Relaxed structures: amorphous Co71Ta17P12

A learned potential made each cell by melting and quenching, and DFT then relaxed it at 0 K.

A cell of the glass, with its volume free (71 Co, 12 P and 17 Ta atoms), relaxed in r2SCAN:
100
Lattice="10.6014 0 0 0 10.6014 0 0 0 10.6014" pbc="T T T"
Co 2.102 1.246 0.041
P 3.079 5.442 0.036
Co 3.752 2.864 0.098
Co 7.847 2.037 0.151
Co 0.905 9.684 0.169
Co 5.181 4.825 0.431
Co 8.989 6.449 0.416
P 0.294 7.668 0.513
Co 4.271 0.441 0.648
Co 8.945 10.45 0.728
Co 6.565 6.766 0.974
Co 7.524 4.482 1.101
P 3.45 9.02 1.083
Co 1.28 5.755 1.314
Co 5.666 9.017 1.3
P 0.325 0.767 1.466
Co 4.192 6.936 1.478
Co 6.954 0.339 1.812
Ta 5.836 2.609 1.763
Ta 1.091 3.177 1.827
Co 7.996 8.57 1.975
Co 3.264 2.022 2.195
Co 9.728 4.769 2.22
Ta 8.931 2.214 2.263
Co 3.421 4.453 2.325
Co 2.298 10.44 2.262
Co 10.142 7.079 2.529
Co 10.519 9.356 2.563
Co 5.751 5.097 2.749
Co 2.047 7.853 2.665
Co 7.915 6.22 2.783
Co 4.8 0.466 2.982
Co 5.927 7.529 3.371
Co 8.742 10.562 3.384
P 3.831 6.574 3.531
Co 7.846 3.967 3.61
Co 0.513 1.112 3.711
Co 6.537 9.757 3.741
Ta 1.331 5.476 3.897
Co 4.614 2.625 3.968
Co 6.845 1.571 4.122
Co 10.282 3.46 4.107
Co 2.209 3.179 4.248
P 1.487 9.609 4.186
Ta 3.98 9.094 4.271
Co 2.918 0.923 4.421
Ta 8.478 8.172 4.48
Co 9.424 5.726 4.643
Co 4.273 4.828 4.725
Co 0.364 7.719 4.657
Co 6.828 5.86 4.932
P 6.243 3.641 5.089
Co 2.598 7.172 5.254
Co 10.183 9.979 5.283
Ta 9.143 1.648 5.427
Co 5.018 0.46 5.612
P 1.128 1.883 5.763
Co 4.811 6.942 5.761
Co 6.282 8.669 5.759
P 7.201 0.176 5.994
Co 8.417 4.054 5.967
Co 0.523 4.016 6.16
Ta 3.993 2.764 6.421
Co 2.787 5.036 6.418
Co 1.735 8.99 6.45
Co 0.678 6.512 6.733
Co 2.705 0.595 6.779
Co 6.525 2.272 6.84
P 10.186 8.39 6.813
Ta 8.09 6.612 6.932
Co 4.078 9.176 6.973
Co 8.285 9.212 7.173
Ta 5.57 5.103 7.308
Co 0.169 0.131 7.575
Co 9.795 2.577 7.659
Co 6.097 10.137 7.833
Co 5.912 7.702 7.852
P 7.925 3.824 8.034
Co 9.727 5.047 7.951
Ta 3.072 7.06 7.972
P 1.415 4.757 8.082
Ta 1.607 2.226 8.355
Ta 8.186 0.958 8.543
Co 0.872 8.349 8.644
Ta 4.348 1.078 8.719
Co 3.711 4.245 8.693
Co 9.334 7.383 8.873
Co 2.412 10.002 8.897
Co 9.612 9.661 9.312
Co 7.305 5.688 9.382
Ta 6.083 3.161 9.465
Co 0.606 6.115 9.548
Co 4.562 9.098 9.529
Co 4.926 6.625 9.647
Ta 7.265 8.566 9.825
Co 10.334 1.549 10.019
Co 6.324 0.295 10.181
Co 1.569 3.898 10.169
Ta 9.549 3.966 10.25
Co 2.474 7.608 10.401

A cell of the glass, with its volume free (71 Co, 12 P and 17 Ta atoms), relaxed in r2SCAN:
100
Lattice="10.5958 0 0 0 10.5958 0 0 0 10.5958" pbc="T T T"
Co 0.534 1.254 0.075
Co 8.836 2.012 0.077
Co 10.426 7.803 0.238
P 8.427 4.131 0.296
Ta 7.833 7.582 0.352
Ta 2.535 7.831 0.363
Co 2.544 10.566 0.529
Ta 7.1 0.006 0.595
Co 2.533 2.359 0.618
Co 2.34 4.812 0.728
Co 4.93 1.607 0.983
Co 4.572 9.599 1.026
Co 9.568 5.733 1.301
P 0.442 9.651 1.254
Ta 0.013 3.336 1.481
Co 5.438 6.998 1.473
Co 9.627 0.701 1.834
Ta 4.852 4.27 1.753
Co 7.172 5.051 1.913
Co 8.898 9.032 2.034
Ta 7.507 2.476 2.227
Co 3.239 6.325 2.261
P 6.524 8.663 2.42
Co 2.204 9.051 2.576
Co 2.651 3.242 2.696
Ta 0.192 7.372 2.707
Co 3.691 0.547 2.75
Ta 1.312 1.061 2.81
Co 6.087 0.203 2.898
Co 7.882 7.005 2.927
Co 1.153 5.07 3.016
P 8.231 0.152 3.339
Co 9.101 4.532 3.28
Co 4.387 8.657 3.272
P 5.057 2.265 3.373
Co 10.542 9.822 3.798
Co 9.56 1.871 4.02
Ta 5.388 6.35 3.961
P 0.665 3.164 4.137
Co 6.544 3.956 4.236
Co 3.887 4.264 4.342
Co 2.433 6.609 4.348
Co 8.986 8.035 4.632
Co 7.203 1.632 4.73
P 7.798 5.801 4.717
Co 2.495 10.271 4.722
Co 6.475 8.783 4.828
Co 4.88 10.544 4.886
Co 2.545 2.167 4.995
Co 10.464 6.126 5.032
P 1.286 8.477 4.998
Co 8.697 10.283 5.383
Co 4.99 2.274 5.549
Co 1.582 4.56 5.508
Ta 9.154 3.835 5.731
Ta 3.88 8.324 5.774
Ta 0.569 0.678 5.927
P 5.318 4.336 6.064
Co 3.732 5.784 6.331
Co 5.935 6.816 6.445
Co 10.267 8.145 6.53
Co 8.949 1.596 6.653
Co 8.539 6.383 6.66
Co 1.795 6.869 6.658
Ta 6.599 0.42 6.837
Co 7.807 8.57 6.773
Co 6.992 3.061 6.917
Ta 3.615 0.52 6.954
Co 0.571 2.87 7.147
Co 1.705 9.393 7.168
Ta 2.996 3.44 7.31
Co 5.436 8.978 7.559
Ta 0.092 5.399 7.714
Co 9.645 10.069 7.783
P 7.588 4.916 7.925
Co 5.053 2.316 7.972
Co 5.336 4.9 8.157
Co 3.987 7.248 8.276
Co 9.099 3.353 8.508
Co 6.862 7.015 8.529
Co 1.843 1.086 8.559
P 10.23 1.442 8.641
Co 2.584 5.459 8.747
Co 9.383 7.866 8.655
Co 7.929 1.055 8.781
Co 1.256 7.562 8.768
Co 7.438 9.34 8.925
Co 3.367 9.46 9.015
Co 5.5 0.19 9.282
P 3.782 1.473 9.54
Co 1.316 3.421 9.45
Co 8.838 5.727 9.495
Co 0.934 9.653 9.467
Ta 6.444 2.778 9.909
Co 4.062 3.715 9.914
Co 5.445 8.258 9.97
Co 0.578 5.657 10.167
Co 9.326 9.98 10.249
Co 6.385 5.344 10.292
Co 4.175 6.045 10.325

A cell of the glass, with its volume free (71 Co, 12 P and 17 Ta atoms), relaxed in r2SCAN:
100
Lattice="10.609 0 0 0 10.609 0 0 0 10.609" pbc="T T T"
Co 10.169 5.457 0.037
Co 10.371 2.957 0.195
Co 9.223 0.284 0.38
Co 4.414 1.721 0.421
Co 2.164 8.621 0.511
Co 4.712 9.82 0.496
Co 8.205 4.248 0.597
Co 1.588 4.588 0.616
Ta 6.753 0.426 1.221
Co 3.997 4.203 1.221
Co 4.343 7.579 1.232
Co 6.32 2.919 1.359
Ta 6.122 5.659 1.413
P 8.26 9.073 1.407
P 2.837 6.143 1.583
Co 0.758 6.848 1.627
P 0.196 1.314 1.669
Ta 2.602 0.249 1.815
Co 8.68 2.181 1.896
Ta 0.117 9.3 2.123
Ta 8.819 6.745 2.189
Co 6.494 8.112 2.278
P 3.58 2.5 2.435
Ta 10.126 4.165 2.437
Co 1.534 2.848 2.47
P 4.644 9.267 2.7
Co 4.945 0.916 2.864
Co 2.608 8.184 2.946
Co 7.712 4.266 3.035
Co 8.698 10.573 3.024
Co 4.238 5.93 3.236
Co 7.208 1.883 3.591
Ta 5.391 3.705 3.68
Co 10.363 1.501 3.807
Ta 1.463 5.834 3.909
Co 6.771 6.17 3.969
Co 1.399 10.145 3.966
Co 0.075 7.778 4.099
Co 8.311 8.181 4.14
Co 3.05 4.035 4.249
Ta 6.665 9.991 4.293
Co 9.453 5.67 4.494
Co 4.941 7.734 4.503
Co 0.62 3.612 4.72
Co 3.733 9.938 4.656
Co 8.93 3.334 4.846
Ta 2.354 1.632 4.885
P 5.109 1.259 5.012
P 1.957 8.379 5.046
Ta 9.979 9.865 5.373
Co 8.349 1.057 5.451
Co 3.097 6.485 5.522
Co 5.063 5.3 5.619
Co 6.69 3.062 5.737
P 6.839 7.502 5.821
Co 4.304 2.887 6.191
Co 9.079 7.283 6.204
Co 0.073 1.803 6.262
Co 5.538 9.185 6.323
Co 1.678 10.214 6.512
Ta 2.258 4.281 6.588
Co 10.204 4.676 6.657
Ta 7.57 5.184 6.732
Co 7.805 9.492 6.727
Co 6.374 0.867 6.861
Ta 0.824 6.987 6.935
Co 4.06 0.467 6.956
P 8.685 2.773 7.041
Ta 3.41 8.543 7.066
Co 2.162 1.936 7.688
Co 4.975 4.556 7.772
Co 5.417 6.935 7.788
Co 9.784 8.895 7.866
Co 8.691 0.727 7.986
Co 3.023 6.215 8.047
P 0.408 0.065 8.19
Co 6.774 2.933 8.262
Co 7.657 7.636 8.293
Co 9.593 6.268 8.452
Co 4.321 2.356 8.569
Co 5.621 9.396 8.599
Co 10.568 2.178 8.652
Co 0.802 4.425 8.814
Co 1.539 8.806 8.778
Co 8.97 4.011 8.902
Co 6.76 5.295 9.216
Ta 3.228 0.07 9.332
Co 6.025 0.875 9.356
Co 3.048 4.162 9.354
Co 3.876 8.083 9.534
Co 7.828 9.737 9.513
Co 1.566 6.587 9.817
Co 4.475 5.908 9.962
Co 7.986 2.083 10.115
P 5.394 3.719 10.098
Ta 10.03 8.165 10.235
Co 6.214 7.708 10.28
Co 0.895 0.091 10.426
Co 2.102 2.3 10.37
P 8.14 6.426 10.355

A cell of the glass, with its volume free (71 Co, 12 P and 17 Ta atoms), relaxed in r2SCAN:
100
Lattice="10.5761 0 0 0 10.5761 0 0 0 10.5761" pbc="T T T"
Co 7.741 7.151 0.107
P 2.841 8.757 0.102
Co 9.266 0.588 0.226
Co 5.41 7.732 0.269
Co 7.135 9.511 0.285
Ta 3.321 5.636 0.418
Co 10.18 3.299 0.46
Co 6.764 1.445 0.707
Co 4.964 3.675 0.753
P 9.829 8.446 0.809
Co 1.029 9.912 0.834
Co 1.245 7.302 0.88
Co 7.561 3.972 1.009
P 4.713 1.465 1.384
Ta 9.573 5.79 1.401
Co 3.234 10.534 1.73
Ta 0.893 1.615 1.772
Co 1.389 4.623 1.944
Co 3.69 7.757 1.888
P 7.941 0.002 2.086
Ta 6.204 6.178 2.079
Co 3.095 2.711 2.202
Co 8.157 8.272 2.228
Co 8.589 2.161 2.26
Co 10.005 10.151 2.536
Ta 5.781 9.279 2.571
Co 3.926 5.126 2.705
P 10.101 3.622 2.82
P 1.932 6.591 2.833
Ta 5.987 3.2 2.927
Co 1.783 8.985 2.855
Co 10.407 7.731 3.046
Co 8.151 4.576 3.258
Co 4.664 1.116 3.601
P 8.581 6.656 3.65
P 3.576 9.749 3.804
Co 2.103 0.86 3.943
Co 7.007 0.902 3.868
Co 10.004 1.465 4.099
Co 1.285 3.12 4.122
Co 10.508 5.4 4.151
Co 3.735 3.311 4.351
Co 5.751 5.234 4.394
Ta 4.228 7.237 4.383
Co 6.801 7.641 4.362
Co 8.417 9.621 4.384
Co 2.412 5.237 4.586
Co 8.077 2.858 4.759
Co 1.506 7.401 4.831
Ta 0.426 9.703 4.877
Co 5.42 9.736 5.093
Co 9.551 7.511 5.434
Co 5.938 2.996 5.516
Ta 7.771 5.341 5.74
Ta 3.658 1.42 5.938
Co 9.982 3.54 5.867
Co 2.922 9.411 5.857
Co 8.775 1.006 6.062
Co 0.644 1.507 6.145
Co 6.486 0.88 6.229
Co 1.956 3.453 6.292
Co 5.748 6.712 6.433
Ta 4.214 4.621 6.453
Ta 7.362 8.844 6.615
Ta 0.897 5.759 6.662
Co 3.127 6.953 6.686
P 4.73 8.604 6.867
Co 9.714 9.692 6.896
Co 1.134 8.28 7.037
Co 8.047 2.924 7.381
Co 1.731 0.154 7.537
Co 9.277 5.357 7.592
P 9.555 7.593 7.606
Co 5.377 2.418 7.68
Co 6.427 4.689 7.767
Co 4.561 0.108 7.892
Co 2.794 2.246 8.217
Co 9.612 0.878 8.311
Ta 0.191 3.296 8.32
Co 2.528 4.775 8.417
Co 7.426 6.811 8.396
Co 3.188 8.829 8.486
Ta 4.623 6.599 8.641
Co 6.005 8.781 8.749
Ta 7.067 0.6 8.756
Co 1.893 6.966 9.038
P 4.513 4.046 9.137
Co 8.539 9.016 9.093
Ta 0.475 9.327 9.192
Co 6.657 3.129 9.542
Co 9.953 6.919 9.64
P 8.685 2.441 9.717
Co 8.564 4.83 9.669
Co 2.772 0.339 9.797
Co 0.804 1.375 9.798
Co 4.59 1.83 9.776
Co 0.811 5.126 10.07
Co 6.205 5.421 10.165
Co 4.983 10.181 10.422
Co 2.254 3.173 10.501
